Relaxed crystal structures

CaPbTe2 (P4/nmm), relaxed in r2SCAN+rVV10:
{"group": "P4/nmm", "origin": 2, "cell": {"a": 4.546, "c": 12.873}, "sites": [["Ca", "2c", 0.25, 0.25, 0.1237], ["Pb", "2c", 0.25, 0.25, 0.6247], ["Te", "2c", 0.25, 0.25, 0.3713], ["Te", "2c", 0.25, 0.25, 0.8768]]}
